Computed properties of YLuPAsO8 (I-4m2)

YLuPAsO8 was built from Y2VAsO8 (I-4m2; itself a constructed crystal) by replacing 50% of the Y by Lu in an ordered pattern, then replacing V by P.

Our DFT code relaxed the cell in r2SCAN, with our DFT code's soft PAW datasets, plane waves to 500 eV, Gaussian smearing of 0.02 eV. That geometry also served for the hybrid HSE06 (our DFT code). A copy was also relaxed with PBEsol (our DFT code) and the machine-learned potential PET-OMAD-S.

Computing times, on virtual CPUs of a shared AMD EPYC server
Method | k-points | One run
r2SCAN (our DFT code) | 5×5×5 | 75 s on 1 CPU
PBEsol (our DFT code) | 5×5×5 | 44 s on 1 CPU
r2SCAN (our DFT code, second run) | 5×5×5 | 36 s on 1 CPU
TASK (VASP) | 5×5×5 | not given
HSE06 (our DFT code) | 3×3×3 | 66 s on 1 CPU
DD-RSH-CAM (our DFT code) | 3×3×3 | 90 s on 1 CPU
HSE06+BSE (VASP) | 5×5×5 | not given
PET-OMAD-S | n/a | under 1 s on 1 CPU
One run is the wall time to compute the 12-atom cell from scratch, at fixed geometry with those k-points, plus any analysis of its bands, orbitals and charges, which differs between methods. One run of DD-RSH-CAM (our DFT code) leaves out the run for its permittivity. The time of a method with +BSE in its name includes its semilocal bands and screening, but not the run whose gap it borrows.

The formation energy's elemental references include orthorhombic P.

Tetragonal, I-4m2 (No. 119), with a = 6.932 Å, c = 6.131 Å
O 8i (0.173, 0, 0.341), 8i (0, 0.315, 0.073)
P 2b (0, 0, 1/2)
As 2c (0, 1/2, 1/4)
Lu 2a (0, 0, 0)
Y 2d (1/2, 0, 1/4)

Y has 8 O at 2.33 to 2.36 Å; Lu has 8 O at 2.23 to 2.41 Å; As has 4 O at 1.68 Å.

Property | Method and value
Band gap (eV) | r2SCAN gives 5.15, HSE06 gives 6.42, PBEsol gives 4.28
Formation energy (eV/atom) | r2SCAN gives −2.942, PBEsol gives −2.762
Volume per atom (Å³) | r2SCAN gives 12.28, PBEsol gives 12.22, PET-OMAD-S gives 12.36
Mean static permittivity | r2SCAN gives 9.3, PBEsol gives 9.9
Bulk modulus (GPa) | PBEsol gives 146, PET-OMAD-S gives 133
Harmonic-mean electron mass (m_e) | r2SCAN gives 0.560, PBEsol gives 0.555
Harmonic-mean hole mass (m_e) | r2SCAN gives 3.30, PBEsol gives 3.27
Long-wavelength refractive index | r2SCAN gives 1.81, PBEsol gives 1.88

In r2SCAN the gap is direct; the valence edge is mainly O p. The hybrid DD-RSH-CAM in our DFT code disagrees on the band gap, giving 8.67 eV.

At 0 K, r2SCAN finds no imaginary vibration at the zone centre.